Relaxed structures from a DFT study of gaseous WO2F2; name: difluorodioxotungsten

They can include metastable forms and fragments. An ion may have rearranged or come apart. Learned potentials proposed many of the starting structures.

The neutral form of WO2F2 (2 F, 2 O and 1 W atoms, singlet), relaxed in ωB97X-D3(BJ):
5
pbc="F F F"
W 0.003 -0.006 -0.01
O 0.431 -1.639 -0.081
O 0.059 0.591 -1.59
F 1.231 0.907 1.037
F -1.724 0.148 0.644

The cation of WO2F2 (2 F, 2 O and 1 W atoms, charge +1, doublet), relaxed in ωB97X-D3(BJ):
5
pbc="F F F"
W -0.019 0.039 0.059
O 0.462 -1.674 -0.207
O 0.074 0.555 -1.529
F 1.205 0.918 1.046
F -1.722 0.161 0.632

The anion of WO2F2 (2 F, 2 O and 1 W atoms, charge -1, doublet), relaxed in ωB97X-D3(BJ):
5
pbc="F F F"
W -0.065 0.198 -0.032
O -1.65 0.599 -0.6
O 0.941 1.579 0.247
F 0.817 -1.243 -1.012
F -0.043 -1.133 1.396
